Relaxed surfaces of PrMo2Si2C (P4/mmm)

Miller indices refer to the conventional cell with roughly a = 4.2 Å, c = 5.4 Å. A slab's termination, or an adsorbate's site, needn't be the most stable one. Unless it was free, the lattice is the bulk crystal's, which may come from another functional.

A (001) slab (6 C, 12 Mo, 6 Pr and 12 Si atoms), relaxed in r2SCAN:
36
Lattice="4.2216 0 0 0 8.4432 0 0 0 31.9035" pbc="T T F"
Pr 0 0 8.05
Si 2.111 2.059 8.975
Si 2.111 6.385 8.975
C 0 4.222 10.358
Mo 0 2.149 10.511
Mo 2.111 4.222 10.46
Mo 0 6.295 10.511
C 0 0 10.56
Mo 2.111 0 10.612
Si 2.111 2.144 11.992
Si 2.111 6.299 11.992
Pr 0 0 13.241
Pr 0 4.222 13.201
Si 2.111 2.127 14.443
Si 2.111 6.316 14.443
Mo 2.111 0 15.943
C 0 4.222 15.947
C 0 0 15.957
Mo 0 2.111 15.952
Mo 2.111 4.222 15.96
Mo 0 6.332 15.952
Si 2.111 2.095 17.46
Si 2.111 6.348 17.46
Pr 0 0 18.702
Pr 0 4.222 18.662
Si 2.111 2.077 19.911
Si 2.111 6.366 19.911
C 0 4.222 21.344
Mo 2.111 4.222 21.291
Mo 2.111 0 21.443
Mo 0 2.073 21.393
Mo 0 6.37 21.393
C 0 0 21.545
Si 2.111 2.163 22.928
Si 2.111 6.28 22.928
Pr 0 4.222 23.854

A (001) slab (3 C, 6 Mo, 3 Pr and 6 Si atoms), relaxed in r2SCAN with the first 8 atoms held:
18
Lattice="4.2216 0 0 0 4.2216 0 0 0 30.6896" pbc="T T F"
Si 2.111 2.111 12.014
Pr 0 0 13.228
Si 2.111 2.111 14.442
C 0 0 15.952
Mo 2.111 0 15.952
Mo 0 2.111 15.952
Si 2.111 2.111 17.462
Pr 0 0 18.676
Pr 0 0 8.018
Si 2.111 2.111 8.917
C 0 0 10.537
Mo 2.111 0 10.523
Mo 0 2.111 10.523
Si 2.111 2.111 19.894
C 0 0 21.334
Mo 2.111 0 21.429
Mo 0 2.111 21.429
Si 2.111 2.111 22.728

A (103) slab (14 C, 28 Mo, 14 Pr and 28 Si atoms), relaxed in r2SCAN:
84
Lattice="8.4432 0 0 0 13.7869 0 0 0 27.2371" pbc="T T F"
Pr 0 0.113 7.981
Mo 0 6.77 8.003
Si 2.09 2.449 8.165
Si 6.353 2.449 8.165
C 0 4.952 8.447
C 4.222 4.959 8.62
Mo 2.208 4.906 8.709
Mo 6.236 4.906 8.709
Si 2.043 7.49 9.128
Si 6.4 7.49 9.128
Mo 4.222 2.95 9.434
Mo 0 3.028 9.463
Pr 0 9.927 9.552
Pr 4.222 9.934 9.576
Si 2.085 12.292 9.642
Si 6.358 12.292 9.642
C 4.222 1.005 10.177
Mo 2.145 1.028 10.304
Mo 6.298 1.028 10.304
C 0 1.069 10.274
Si 2.103 3.604 10.811
Si 6.34 3.604 10.811
Pr 0 6.024 11.119
Pr 4.222 6.057 11.058
Mo 4.222 12.905 11.099
Mo 0 12.97 11.164
Si 2.121 8.448 11.395
Si 6.322 8.448 11.395
C 0 10.985 11.914
C 4.222 10.981 11.917
Mo 2.102 10.986 11.95
Mo 6.341 10.986 11.95
Si 2.117 13.522 12.5
Si 6.326 13.522 12.5
Pr 4.222 2.149 12.765
Pr 0 2.17 12.793
Mo 0 9.04 12.793
Mo 4.222 9.033 12.791
Si 2.117 4.561 13.078
Si 6.326 4.561 13.078
C 0 7.112 13.615
Mo 2.111 7.107 13.619
C 4.222 7.102 13.622
Mo 6.332 7.107 13.619
Si 2.105 9.653 14.159
Si 6.339 9.653 14.159
Mo 0 5.181 14.446
Mo 4.222 5.174 14.444
Pr 4.222 12.045 14.444
Pr 0 12.065 14.472
Si 2.105 0.692 14.737
Si 6.339 0.692 14.737
C 0 3.233 15.32
Mo 2.12 3.228 15.287
C 4.222 3.23 15.323
Mo 6.323 3.228 15.287
Si 2.101 5.766 15.842
Si 6.343 5.766 15.842
Mo 4.222 1.245 16.073
Mo 0 1.309 16.138
Pr 4.222 8.19 16.118
Pr 0 8.157 16.179
Si 2.119 10.61 16.426
Si 6.325 10.61 16.426
Mo 2.077 13.186 16.933
Mo 6.366 13.186 16.933
C 4.222 13.145 16.963
C 0 13.209 17.06
Si 2.137 1.922 17.596
Si 6.307 1.922 17.596
Pr 0 4.28 17.662
Pr 4.222 4.287 17.685
Mo 4.222 11.187 17.775
Mo 0 11.264 17.803
Si 2.178 6.724 18.109
Si 6.265 6.724 18.109
Mo 2.014 9.308 18.528
Mo 6.429 9.308 18.528
C 0 9.255 18.618
C 4.222 9.262 18.79
Si 2.132 11.765 19.072
Si 6.312 11.765 19.072
Mo 4.222 7.444 19.234
Pr 4.222 0.315 19.256

A (112) slab (12 C, 24 Mo, 12 Pr and 24 Si atoms), relaxed in r2SCAN:
72
Lattice="8.0823 0 0 0 11.9405 0 0 0 27.6328" pbc="T T F"
C 2.343 8.999 7.747
Pr 7.963 0.009 7.971
Si 0.769 2.908 8.524
Si 0.614 8.999 8.568
Si 4.937 0.034 8.844
Si 4.81 5.932 8.946
Mo 2.781 7.43 8.881
Mo 2.884 10.466 8.923
Mo 2.854 1.513 8.978
Mo 2.761 4.445 8.964
C 1.624 5.942 9.559
C 1.763 0.028 9.685
Pr 5.886 2.998 9.794
Pr 5.827 8.934 9.787
Si 6.623 5.971 10.598
Si 6.65 0 10.692
Mo 0.713 1.5 10.846
Mo 0.68 4.522 10.768
Mo 0.687 7.43 10.757
Mo 0.719 10.458 10.821
Si 2.852 3.005 10.922
Si 2.865 8.926 10.875
C 7.648 2.99 11.724
C 7.653 8.954 11.7
Pr 3.697 -0.001 11.864
Pr 3.649 5.969 11.89
Si 4.47 3 12.728
Si 4.477 8.941 12.725
Mo 6.606 1.501 12.82
Mo 6.601 4.482 12.802
Mo 6.612 7.463 12.793
Mo 6.613 10.426 12.802
Si 0.662 5.974 12.886
Si 0.664 11.935 12.902
C 5.508 0.005 13.816
Pr 1.467 2.991 13.816
C 5.508 5.971 13.816
Pr 1.467 8.948 13.816
Si 2.272 5.974 14.746
Si 2.27 11.935 14.73
Mo 4.41 1.501 14.812
Mo 4.416 4.482 14.831
Mo 4.404 7.463 14.84
Mo 4.403 10.426 14.83
Si 6.546 3 14.905
Si 6.539 8.941 14.907
Pr 7.367 5.969 15.743
Pr 7.319 -0.001 15.769
C 3.368 2.99 15.909
C 3.363 8.954 15.933
Si 0.082 3.005 16.711
Mo 2.221 1.5 16.787
Si 0.069 8.926 16.758
Mo 2.215 10.458 16.812
Si 4.367 0 16.941
Mo 2.254 4.522 16.865
Mo 2.247 7.43 16.876
Si 4.394 5.971 17.035
Pr 5.13 2.998 17.839
Pr 5.19 8.934 17.846
C 1.171 0.028 17.948
C 1.31 5.942 18.074
Mo 0.08 1.513 18.655
Mo 0.173 4.445 18.669
Si 6.206 5.932 18.687
Mo 0.05 10.466 18.71
Si 6.079 0.034 18.789
Mo 0.154 7.43 18.752
Si 2.165 2.908 19.109
Si 2.32 8.999 19.065
Pr 3.053 0.009 19.662
C 0.591 8.999 19.885
